Relaxed structures: amorphous Ge47Sb13Se40

A learned potential made each cell by melting and quenching, and DFT then relaxed it at 0 K.

A cell of the glass, with its volume free (Ge46Sb12Se39), relaxed in r2SCAN+rVV10:
97
Lattice="13.8687 0 0 0 13.8687 0 0 0 13.8687" pbc="T T T"
Ge 8.473 3.722 0.008
Se 13.22 6.587 0.005
Ge 10.625 12.551 0.201
Sb 6.049 7.229 0.362
Ge 13.482 2.69 1.17
Sb 6.579 2.397 1.482
Ge 9.855 5.177 1.528
Se 8.389 7.362 1.503
Se 7.846 0.07 1.639
Se 11.077 2.278 1.684
Se 5.152 5.185 1.72
Se 2.183 10 1.676
Ge 3.199 12.157 1.822
Ge 12.076 6.396 2.143
Ge 2.224 5.237 2.328
Se 13.345 12.558 2.362
Ge 4.061 8.662 2.613
Ge 5.639 11.946 2.578
Ge 10.857 12.345 2.744
Ge 0.573 1.064 2.92
Se 11.652 9.545 2.929
Se 2.962 2.93 3.049
Ge 6.994 9.834 3.044
Se 13.594 4.508 3.074
Ge 13.709 8.242 3.353
Ge 10.93 0.867 3.67
Ge 2.256 13.35 3.797
Ge 7.512 2.995 3.905
Ge 9.069 4.885 3.884
Ge 5.306 5.844 4.085
Se 3.028 6.83 4.253
Sb 7.728 7.184 4.326
Se 5.87 13.747 4.345
Se 4.84 10.231 4.4
Se 8.702 10.91 4.413
Ge 0.262 12.2 4.626
Ge 12.99 1.494 4.904
Ge 10.27 8.994 4.895
Se 1.026 9.959 4.989
Ge 8.969 1.426 5.063
Ge 5.656 3.704 5.329
Ge 12.987 3.886 5.432
Sb 3.175 2.777 5.635
Se 12.973 7.168 5.641
Ge 10.574 4.502 5.836
Sb 3.744 13.768 5.962
Sb 7.75 13.135 6.201
Ge 0.807 5.463 6.569
Sb 12.626 13.34 6.604
Ge 13.449 9.225 6.827
Se 11.315 10.224 6.85
Se 9.676 2.62 7.017
Se 7.557 6.734 7.147
Ge 6.403 4.57 7.539
Se 3.111 10.161 7.5
Sb 10.197 6.503 7.628
Se 6.439 0.796 7.882
Se 4.241 5.546 7.938
Se 1.011 13.463 7.921
Se 13.165 5.348 8.606
Se 6.586 10.843 8.613
Ge 1.189 9.509 8.764
Sb 0.36 2.825 8.997
Ge 4.646 9.545 9.217
Ge 5.955 12.986 9.581
Se 3.706 13.787 9.607
Ge 7.489 3.713 9.687
Ge 0.701 11.823 9.702
Se 12.13 1.598 9.765
Ge 9.331 5.349 9.898
Sb 4.559 7.003 10.037
Se 10.502 12.138 10.085
Se 8.425 1.614 10.247
Ge 1.919 7.554 10.229
Se 11.955 8.389 10.83
Ge 9.737 9.909 10.826
Ge 0.19 5.736 11.017
Se 8.161 7.048 11.134
Ge 12.597 11.938 11.132
Se 1.468 3.575 11.173
Ge 2.593 12.425 11.224
Se 5.712 4.072 11.257
Se 11.105 4.73 11.364
Ge 3.909 10.399 11.422
Ge 6.477 12.954 12.086
Ge 12.067 2.17 12.186
Se 2.297 8.817 12.3
Ge 9.512 1.986 12.405
Ge 7.169 5.409 12.614
Ge 10.948 6.78 12.822
Sb 12.953 9.803 12.794
Se 5.827 10.741 12.86
Se 12.71 13.531 12.944
Se 4.952 0.737 12.981
Ge 8.609 13.708 13.242
Se 10.355 10.195 13.393
Sb 2.551 13.803 13.57

A cell of the glass, with its volume free (Ge48Sb14Se41), relaxed in r2SCAN+rVV10:
103
Lattice="14.076 0 0 0 14.076 0 0 0 14.076" pbc="T T T"
Se 6.7 3.606 0.09
Ge 4.982 9.242 0.247
Se 5.167 6.845 0.362
Sb 9.587 7.393 0.518
Ge 12.719 5.252 0.66
Se 7.089 10.111 0.951
Se 7.002 13.93 0.957
Ge 10.576 4.102 1.107
Sb 2.327 5.94 1.11
Se 10.011 1.799 1.328
Se 12.077 7.482 1.368
Ge 12.042 12.067 1.67
Se 0.402 4.277 1.927
Ge 3.815 2.062 2.131
Se 3.689 10.014 2.098
Se 13.353 0.01 2.196
Ge 1.209 12.485 2.182
Sb 13.855 10.216 2.474
Ge 6.584 3.857 2.563
Se 3.942 4.438 2.647
Ge 6.201 1.269 2.718
Se 9.221 5.13 2.81
Se 10.038 12.305 2.902
Ge 5.903 9.908 3.03
Se 2.125 1.558 3.853
Ge 2.676 13.321 4.046
Se 5.982 7.781 4.095
Se 9.532 9.016 4.055
Ge 5.172 13.708 4.256
Se 6.711 11.751 4.398
Se 11.837 3.052 4.607
Ge 9.514 3.595 4.639
Ge 1.24 5.572 4.673
Ge 10.759 11.035 4.825
Ge 13.29 11.109 4.999
Se 8.356 1.651 5.094
Se 12.969 6.495 5.058
Se 3.502 10.205 5.689
Ge 11.245 0.905 5.77
Ge 9.072 7.671 6.006
Sb 4.787 3.374 6.113
Se 0.645 3.516 6.327
Ge 8.827 5.214 6.34
Ge 6.731 8.52 6.316
Sb 1.834 12.166 6.332
Se 2.556 6.827 6.386
Ge 5.351 0.761 6.5
Se 13.668 0.339 6.632
Ge 5.642 10.854 6.627
Ge 13.125 9.231 6.662
Ge 12.87 5.038 6.907
Sb 9.847 12.541 6.944
Ge 10.935 8.349 7.437
Ge 6.717 4.585 7.599
Ge 0.948 7.938 7.651
Ge 3.578 13.672 7.737
Ge 10.611 4.399 7.785
Se 5.781 6.902 7.994
Ge 10.704 1.971 8.082
Sb 2.607 3.882 8.086
Ge 12.397 13.037 8.062
Ge 6.803 0.075 8.402
Ge 9.833 10.316 8.425
Ge 13.295 10.837 8.602
Se 13.866 6.167 8.953
Ge 2.598 1.363 9.092
Sb 5.177 12.081 9.223
Ge 7.962 7.454 9.263
Se 2.349 8.87 9.339
Ge 8.643 1.552 9.425
Se 7.704 9.913 9.356
Ge 11.653 7.166 9.464
Se 12.401 2.376 9.792
Se 10.548 5.165 10.037
Sb 5.235 1.564 10.077
Ge 12.785 0.086 10.243
Sb 7.204 3.725 10.167
Se 11.397 10.783 10.248
Ge 0.819 10.357 10.417
Se 2.334 12.178 10.664
Ge 1.137 0.195 10.776
Se 3.697 5.357 11.093
Ge 11.828 8.643 11.471
Se 7.234 6.945 11.559
Se 8.041 12.672 11.696
Ge 9.161 0.724 11.779
Se 0.486 3.727 11.931
Sb 5.531 13.421 11.908
Ge 4.98 7.096 12.054
Se 4.232 9.433 12.092
Ge 13.139 5.782 12.332
Ge 11.611 0.151 12.457
Se 9.739 8.958 12.517
Se 1.043 7.257 12.72
Sb 13.927 9.544 12.9
Ge 2.573 4.313 13.013
Ge 1.446 0.624 13.202
Se 9.701 5.189 13.233
Se 11.503 12.01 13.437
Sb 3.692 1.951 13.51
Ge 8.101 1.667 13.922
Se 2.036 12.503 14.024
Sb 13.262 1.7 14.07

A cell of the glass, with its volume free (Ge46Sb12Se39), relaxed in r2SCAN+rVV10:
97
Lattice="13.7354 0 0 0 13.7354 0 0 0 13.7354" pbc="T T T"
Ge 10.206 10.98 0.231
Ge 4.303 3.468 0.544
Se 12.251 12.205 0.583
Se 3.564 1.267 1.067
Ge 11.299 0.456 1.56
Se 9.1 5.939 1.578
Ge 10.862 4.26 1.705
Ge 0.569 3.299 1.783
Se 4.593 8.61 1.792
Ge 10.721 7.739 2.012
Se 9.268 9.677 1.972
Se 12.918 5.377 2.082
Sb 6.014 12.231 2.31
Se 5.214 4.638 2.388
Se 8.306 2.334 2.46
Sb 1.226 13.197 2.609
Se 13.614 9.448 2.78
Sb 3.635 10.793 2.864
Ge 4.754 0.713 3.091
Se 13.024 1.293 3.1
Ge 2.642 6.169 3.134
Se 9.797 13.221 3.269
Ge 6.176 2.704 3.408
Se 1.743 3.858 4.008
Sb 10.212 3.19 4.098
Ge 13.611 11.447 4.057
Ge 1.144 7.964 4.252
Ge 7.769 11.55 4.265
Ge 10.952 7.353 4.46
Ge 11.223 11.758 4.529
Ge 9.158 5.604 4.842
Sb 2.779 0.506 4.927
Ge 6.369 5.977 5.165
Se 6.566 9.297 5.171
Se 3.786 6.457 5.355
Ge 4.361 10.409 5.417
Ge 13.105 6.911 5.604
Ge 10.46 9.6 5.557
Se 6.444 3.39 5.684
Ge 9.36 0.902 5.93
Ge 0.395 4.702 5.895
Se 7.067 13.326 5.902
Ge 2.316 9.147 6.083
Ge 0.616 10.882 6.32
Ge 4.615 12.741 6.29
Se 11.437 13.251 6.527
Ge 4.036 2.809 6.569
Se 12.713 3.062 6.856
Ge 8.324 9.649 6.932
Ge 12.312 9.813 7.244
Se 10.099 5.63 7.261
Sb 2.513 5.265 7.514
Sb 1.295 13.147 7.516
Se 6.419 6.093 7.723
Ge 8.476 7.3 7.852
Ge 1.729 7.855 8.117
Se 9.076 2.008 8.257
Sb 12.823 7.432 8.271
Ge 11.489 11.727 8.532
Ge 7.312 11.439 8.59
Ge 0.57 2.36 8.682
Se 5.171 2.479 8.746
Sb 3.674 12.034 8.697
Ge 4.927 7.887 8.914
Ge 10.634 3.831 9.096
Se 13.321 12.686 9.817
Ge 4.289 0.566 9.886
Se 0.816 4.553 9.878
Ge 6.802 9.342 9.938
Se 8.938 7.959 10.082
Se 2.404 9.13 10.137
Ge 9.99 0.794 10.171
Ge 12.47 1.332 10.222
Sb 9.494 11.903 10.198
Se 8.609 4.197 10.714
Se 5.085 6.369 10.819
Se 6.427 0.002 10.881
Sb 3.227 3.792 10.914
Se 2.55 1.236 11.352
Ge 2.921 7.104 11.785
Ge 9.022 2.134 12.032
Sb 0.671 10.077 12.022
Se 11.342 5.874 12.182
Ge 8.882 6.249 12.207
Se 10.873 9.53 12.202
Se 6.436 9.527 12.427
Se 13.002 2.03 12.508
Se 5.888 3.528 12.534
Ge 6.132 12.072 13.038
Ge 6.859 1.353 13.073
Se 2.864 11.099 13.054
Ge 4.08 8.983 13.168
Se 2.487 4.701 13.405
Se 8.618 12.639 13.422
Ge 11.857 7.753 13.507
Se 0.509 7.924 13.463
Ge 10.922 2.392 13.653

A cell of the glass, with its volume free (Ge48Sb14Se41), relaxed in r2SCAN+rVV10:
103
Lattice="14.0292 0 0 0 14.0292 0 0 0 14.0292" pbc="T T T"
Se 11.764 5.089 0.097
Ge 9.529 8.179 0.097
Se 8.954 0.022 0.528
Se 7.998 6.415 0.571
Ge 11.748 7.387 0.745
Ge 13.516 10.576 0.89
Ge 10.543 1.745 1.042
Se 4.393 5.565 1.127
Ge 5.235 11.058 1.078
Ge 3.234 1.537 1.264
Se 3.005 11.572 1.489
Se 5.342 8.705 1.591
Se 0.947 2.085 1.805
Sb 8.873 10.105 1.768
Sb 10.033 4.296 1.882
Ge 11.801 11.948 2.126
Sb 2.031 7.385 2.365
Ge 6.819 1.522 2.489
Se 6.495 12.402 2.615
Se 0.252 5.524 2.75
Ge 7.52 7.858 2.774
Se 0.287 9.353 2.9
Ge 12.305 7.776 3.197
Se 6.956 4.032 3.283
Ge 10.978 1.097 3.446
Se 4.301 1.419 3.471
Se 10.873 9.978 3.473
Se 13.802 12.739 3.462
Ge 4.364 4.118 3.594
Se 11.651 3.41 3.841
Se 8.695 0.676 4.412
Se 3.647 10.366 4.742
Ge 5.821 11.471 4.737
Se 9.419 6.349 4.812
Ge 1.224 2.843 4.888
Ge 0.16 5.24 5.223
Se 7.544 9.889 5.161
Ge 8.221 4.297 5.315
Sb 12.174 13.5 5.273
Se 4.381 5.399 5.713
Sb 2.649 13.242 5.674
Ge 11.643 5.79 5.797
Se 1.393 7.225 5.897
Ge 13.285 1.74 6.209
Ge 8.94 2.14 6.322
Sb 5.438 13.585 6.347
Se 2.725 1.773 6.767
Ge 6.416 5.011 6.798
Se 11.833 8.15 6.766
Sb 4.131 8.766 6.764
Se 13.899 10.764 7.065
Ge 11.189 2.437 7.352
Ge 6.735 9.481 7.405
Ge 0.112 8.415 7.533
Se 7.569 7.063 7.732
Se 10.987 4.754 7.897
Ge 1.8 11.947 7.905
Ge 7.258 1.231 8.048
Se 9.276 12.53 8.084
Ge 0.742 1.738 8.215
Se 5.729 3.206 8.282
Ge 10.045 8.872 8.389
Se 1.163 4.105 8.735
Ge 3.518 10.381 8.781
Sb 5.653 12.009 8.857
Ge 11 11.187 9.299
Ge 10.783 1.451 9.665
Se 4.278 6.511 9.697
Ge 0.666 7.724 9.857
Sb 1.292 13.676 9.912
Ge 6.654 6.823 9.973
Sb 12.447 13.41 10.062
Ge 8.062 12.639 10.218
Se 4.611 0.002 10.315
Se 10.711 7.54 10.357
Ge 2.991 8.495 10.383
Ge 8.404 1.191 10.457
Sb 13.603 5.28 10.456
Ge 6.547 3.161 10.749
Se 7.978 5.143 10.943
Se 6.969 8.935 10.997
Sb 13.173 9.628 11.011
Se 11.51 3.073 11.312
Sb 3.399 3.791 11.488
Se 9.911 11.141 11.591
Se 1.219 11.211 11.6
Ge 9.267 8.806 11.761
Se 1.879 1.743 12.141
Ge 1.254 5.104 12.592
Ge 5.193 13.705 12.695
Ge 7.445 0.93 12.849
Se 3.239 8.648 12.79
Sb 12.058 13.248 12.85
Se 6.051 11.428 12.922
Ge 12.294 1.819 13.247
Ge 13.358 8.627 13.446
Ge 5.609 7.139 13.518
Ge 0.532 12.456 13.614
Ge 0.429 2.97 13.682
Ge 1.405 7.336 13.745
Ge 2.904 13.466 13.912
Se 6.756 3.016 13.978
Ge 4.336 3.444 13.991

A cell of the glass, with its volume free (Ge46Sb12Se39), relaxed in r2SCAN+rVV10:
97
Lattice="13.706 0 0 0 13.706 0 0 0 13.706" pbc="T T T"
Ge 4.765 0.581 0
Se 12.746 2.458 0.438
Ge 6.818 4.614 0.498
Ge 9.151 7.757 0.8
Ge 2.759 8.881 0.802
Se 0.553 12.242 0.78
Se 7.787 11.546 0.959
Ge 10.85 1.226 1.229
Se 6.54 1.597 1.24
Se 5.073 8.348 1.221
Ge 13.1 10.185 1.226
Se 4.158 12.334 1.329
Ge 12.251 5.63 1.479
Se 0.855 6.2 1.87
Ge 3.479 3.908 2.001
Ge 9.056 9.878 2.062
Ge 8.058 6.042 2.261
Se 9.33 2.248 2.735
Ge 11.237 10.898 2.679
Sb 1.052 8.658 2.81
Se 11.692 13.311 2.817
Ge 5.203 2.391 3.121
Se 11.408 7.581 3.185
Ge 2.347 13.35 3.16
Se 1.614 3.064 3.323
Sb 10.3 5.123 3.515
Se 3.56 6.362 3.511
Se 4.683 0.263 4.225
Sb 4.653 10.161 4.154
Se 8.073 9.448 4.306
Se 2.197 11.136 4.4
Ge 7.361 7.057 4.474
Ge 10.208 0.87 4.631
Se 8.536 12.8 4.709
Se 6.736 3.358 4.753
Ge 2.006 4.901 4.786
Se 11.85 10.754 4.982
Ge 4.946 7.573 5.146
Ge 12.618 8.15 5.315
Ge 12.566 1.48 5.596
Se 1.519 0.889 5.917
Ge 9.176 5.976 5.865
Se 13.679 5.612 5.958
Ge 9.648 10.239 6.245
Ge 3.933 1.192 6.472
Ge 5.292 11.345 6.486
Ge 7.065 13.161 6.557
Se 3.311 4.203 6.652
Ge 6.535 2.007 6.808
Ge 12.267 3.712 6.767
Se 10.495 7.814 6.77
Se 9.089 2.324 7.111
Ge 4.373 6.295 7.226
Ge 1.402 12.485 7.367
Se 11.896 0.145 7.642
Se 1.55 8.821 7.674
Ge 10.01 4.572 7.84
Se 6.211 9.562 7.774
Se 3.891 12.852 8.023
Se 6.442 5.692 8.289
Se 8.342 12.599 8.552
Ge 13.564 3.002 8.833
Se 12.138 10.585 8.821
Ge 6.095 3.393 8.917
Ge 12.419 6.323 8.896
Ge 2.835 7.218 8.925
Ge 0.331 0.519 8.957
Ge 9.941 1.1 9.17
Ge 13.414 8.598 9.244
Sb 1.067 5.237 9.791
Se 3.94 3.117 9.9
Sb 6.566 11.104 9.86
Sb 8.813 9.032 10.215
Se 11.655 3.094 10.414
Ge 3.43 0.745 10.608
Se 7.698 2.904 10.66
Sb 10.629 6.728 10.904
Sb 4.117 8.606 10.892
Sb 2.44 11.003 10.922
Sb 10.761 10.992 11.026
Se 13.54 13.472 11.189
Ge 8.68 4.954 11.46
Ge 0.582 9.122 11.469
Se 5.613 13.671 11.604
Se 6.663 6.281 12.008
Ge 12.095 1.412 12.077
Ge 2.192 7.605 12.497
Ge 7.809 8.36 12.57
Sb 1.294 5.121 12.651
Ge 12.225 9.441 12.741
Se 10.082 0.338 12.873
Ge 3.783 3.938 13.037
Se 2.681 1.672 13.242
Sb 6.014 10.153 13.25
Ge 11.329 7.225 13.418
Se 9.222 4.143 13.615
Ge 2.52 11.186 13.61

A cell of the glass, with its volume free (Ge48Sb14Se41), relaxed in r2SCAN+rVV10:
103
Lattice="14.0289 0 0 0 14.0289 0 0 0 14.0289" pbc="T T T"
Ge 3.919 6.328 0.104
Ge 9.388 9.686 0.121
Se 4.555 8.632 0.321
Ge 6.562 12.028 0.266
Ge 11.058 13.296 0.5
Ge 3.051 2.243 0.605
Ge 5.355 3.263 0.635
Sb 13.129 2.839 1.133
Se 13.401 13.079 1.168
Se 9.106 4.899 1.299
Ge 7.025 1.627 1.532
Ge 9.347 2.506 1.609
Se 10.989 8.567 1.633
Sb 4.381 12.49 1.69
Sb 12.248 5.611 1.772
Ge 7.824 10.512 1.771
Se 4.973 5.246 1.967
Se 0.597 6.678 2.019
Ge 13.518 10.857 2.312
Ge 9.39 12.458 2.267
Se 2.498 1.693 2.909
Ge 2.021 4.267 3.342
Sb 5.69 0.309 3.429
Ge 13.985 1.354 3.353
Se 7.41 7.452 3.483
Se 10.562 1.856 3.571
Ge 8.562 5.376 3.58
Se 1.422 11.88 3.724
Se 11.275 11.698 3.755
Ge 10.576 9.403 3.859
Se 5.001 9.994 4.071
Ge 7.82 12.956 4.161
Se 7.187 3.558 4.349
Se 13.85 3.695 4.549
Se 10.636 5.503 4.774
Ge 2.753 10.357 4.916
Se 12.603 8.794 5.038
Se 1.966 8.126 5.133
Ge 8.505 8.858 5.155
Ge 6.957 10.876 5.3
Ge 9.032 2.376 5.366
Se 3.558 4.582 5.384
Sb 4.381 7.186 5.497
Ge 4.153 13.721 5.859
Ge 12.742 11.146 6.13
Ge 8.245 0.222 6.2
Se 2.306 1.129 6.294
Se 11.907 0.387 6.589
Ge 10.089 4.142 6.764
Ge 0.046 3.431 6.971
Ge 11.951 7.035 6.962
Se 2.653 11.62 6.978
Se 8.124 5.637 7.178
Ge 9.45 7.683 7.201
Ge 2.55 3.403 7.369
Se 10.62 10.864 7.376
Ge 6.139 0.031 7.462
Ge 10.07 13.182 7.506
Sb 6.877 11.521 7.945
Se 4.579 7.906 8.026
Ge 0.457 9.729 7.952
Ge 13.434 1.295 8.203
Ge 12.201 4.578 8.23
Se 6.093 3.561 8.719
Ge 2.294 8.141 8.879
Se 12.63 8.329 9.017
Sb 4.291 11.036 8.966
Se 1.624 5.89 9.074
Se 8.481 8.692 9.182
Ge 6.731 1.415 9.478
Ge 0.791 13.489 9.472
Ge 7.292 5.661 9.618
Ge 3.264 13.42 9.777
Sb 3.385 2.119 9.926
Ge 9.795 13.52 9.92
Se 0.007 11.162 9.987
Se 9.015 1.743 10.132
Ge 13.441 6.196 10.075
Sb 12.358 2.672 10.26
Se 9.549 5.128 10.592
Se 11.854 13.664 10.95
Sb 9.957 7.601 11.08
Se 8.747 11.818 11.228
Ge 0.966 2.512 11.264
Se 2.707 8.605 11.254
Se 0.59 0.126 11.909
Sb 5.39 1.478 11.895
Ge 1.463 10.573 11.93
Se 4.713 5.577 11.994
Sb 5.654 8.67 12.003
Se 5.548 11.36 12.132
Ge 2.746 12.772 12.091
Ge 0.002 7.265 12.421
Sb 10.995 11.385 12.529
Ge 6.517 3.948 12.577
Se 8.13 7.828 13.04
Se 12.025 6.105 13.244
Se 14.004 9.57 13.493
Sb 10.925 1.819 13.565
Ge 1.178 3.488 13.594
Se 7.697 0.107 13.729
Ge 3.85 0.12 13.768
Ge 1.486 5.966 13.941
